Relaxed surfaces of BaGa2Al2 (I4/mmm)

Miller indices refer to the conventional cell with roughly a = 4.5 Å, c = 11.1 Å. A slab's termination, or an adsorbate's site, needn't be the most stable one. Unless it was free, the lattice is the bulk crystal's, which may come from another functional.

A (112) slab (12 Al, 6 Ba and 12 Ga atoms), relaxed in r2SCAN:
30
Lattice="6.3615 0 0 0 6.3933 0 0 0 30.9138" pbc="T T F"
Ga 0 3.255 8.075
Ba 3.181 4.553 8.257
Al 1.729 1.393 8.647
Al 4.632 1.393 8.647
Ga 0 5.797 8.985
Ga 3.181 2.053 10.754
Al 1.562 6.385 11.221
Al 4.8 6.385 11.221
Ba 0 3.199 11.388
Ga 3.181 4.398 11.888
Ga 0 0.449 13.416
Al 1.637 4.849 14.05
Al 4.724 4.849 14.05
Ba 3.181 1.646 14.113
Ga 0 2.824 14.696
Ga 3.181 5.278 16.218
Ba 0 0.064 16.801
Al 1.543 3.253 16.864
Al 4.818 3.253 16.864
Ga 3.181 1.26 17.498
Ga 0 3.704 19.026
Ba 3.181 4.904 19.526
Al 1.619 1.717 19.692
Al 4.743 1.717 19.692
Ga 0 6.05 20.16
Ga 3.181 2.306 21.929
Al 1.452 0.316 22.267
Al 4.91 0.316 22.267
Ba 0 3.55 22.656
Ga 3.181 4.847 22.839

A (103) slab (10 Al, 5 Ba and 10 Ga atoms), relaxed in r2SCAN:
25
Lattice="4.4983 0 0 -2.2491 8.7341 0 0 0 28.6532" pbc="T T F"
Ga 0.003 7.71 8.107
Al 2.249 1.499 8.164
Ba 2.249 5.154 8.333
Ga 0 2.594 8.91
Al 2.25 8.676 9.386
Al -0.001 7.03 10.674
Ga 0.001 4.349 10.902
Ba 2.249 1.736 11.549
Ga 2.247 7.906 11.931
Al 2.249 5.257 12.091
Al 0 3.588 13.513
Ga 0 0.926 13.976
Ba 0 7.043 14.327
Ga 2.249 4.425 14.677
Al 2.249 1.764 15.14
Al 0 0.095 16.562
Ga 2.251 6.18 16.722
Ba 0 3.616 17.104
Ga 2.249 1.003 17.751
Al 0.001 7.056 17.979
Al 2.248 5.41 19.267
Ga 2.249 2.758 19.744
Ba 0 0.198 20.32
Al 0 3.852 20.489
Ga -0.003 6.376 20.546

A (001) slab (12 Al, 6 Ba and 12 Ga atoms), relaxed in r2SCAN:
30
Lattice="6.3615 0 0 0 6.3615 0 0 0 32.4377" pbc="T T F"
Ba 0 0 7.952
Ga 3.181 0 9.185
Ga 0 3.181 9.191
Al 1.639 1.636 10.643
Al 4.723 1.636 10.643
Al 1.639 4.726 10.643
Al 4.723 4.726 10.643
Ga 0 0 12.09
Ga 3.181 3.181 12.174
Ba 3.181 0 13.385
Ba 0 3.181 13.379
Ga 0 0 14.753
Ga 3.181 3.181 14.786
Al 1.574 1.59 16.219
Al 4.788 1.59 16.219
Al 1.574 4.771 16.219
Al 4.788 4.771 16.219
Ga 3.181 0 17.652
Ga 0 3.181 17.685
Ba 0 0 19.059
Ba 3.181 3.181 19.053
Ga 3.181 0 20.264
Ga 0 3.181 20.348
Al 1.639 1.545 21.795
Al 4.723 1.545 21.795
Al 1.639 4.816 21.795
Al 4.723 4.816 21.795
Ga 0 0 23.246
Ga 3.181 3.181 23.253
Ba 0 3.181 24.485

A (110) slab (20 Al, 10 Ba and 20 Ga atoms), relaxed in r2SCAN:
50
Lattice="6.3615 0 0 0 11.0918 0 0 0 31.7038" pbc="T T F"
Ba 0 0 7.885
Ga 3.181 1.279 8.3
Ga 3.181 9.813 8.3
Al 1.415 2.707 9.554
Al 4.946 2.707 9.554
Al 1.415 8.385 9.554
Al 4.946 8.385 9.554
Ga 3.181 4.217 10.797
Ga 3.181 6.875 10.797
Ba 0 5.546 10.915
Ba 3.181 0 11.327
Ga 0 1.275 11.279
Ga 0 9.817 11.279
Al 1.664 2.792 12.632
Al 4.697 2.792 12.632
Al 1.664 8.299 12.632
Al 4.697 8.299 12.632
Ga 0 4.219 14.11
Ga 0 6.873 14.11
Ba 3.181 5.546 14.165
Ba 0 0 14.383
Ga 3.181 1.33 14.396
Ga 3.181 9.761 14.396
Al 1.524 2.773 15.852
Al 4.837 2.773 15.852
Al 1.524 8.319 15.852
Al 4.837 8.319 15.852
Ga 3.181 4.216 17.308
Ba 0 5.546 17.321
Ga 3.181 6.876 17.308
Ba 3.181 0 17.538
Ga 0 1.327 17.594
Ga 0 9.765 17.594
Al 1.664 2.754 19.072
Al 4.697 2.754 19.072
Al 1.664 8.338 19.072
Al 4.697 8.338 19.072
Ga 0 4.271 20.425
Ba 3.181 5.546 20.377
Ga 0 6.821 20.425
Ba 0 0 20.789
Ga 3.181 1.329 20.907
Ga 3.181 9.763 20.907
Al 1.415 2.839 22.15
Al 4.946 2.839 22.15
Al 1.415 8.253 22.15
Al 4.946 8.253 22.15
Ga 3.181 4.267 23.404
Ga 3.181 6.825 23.404
Ba 0 5.546 23.819
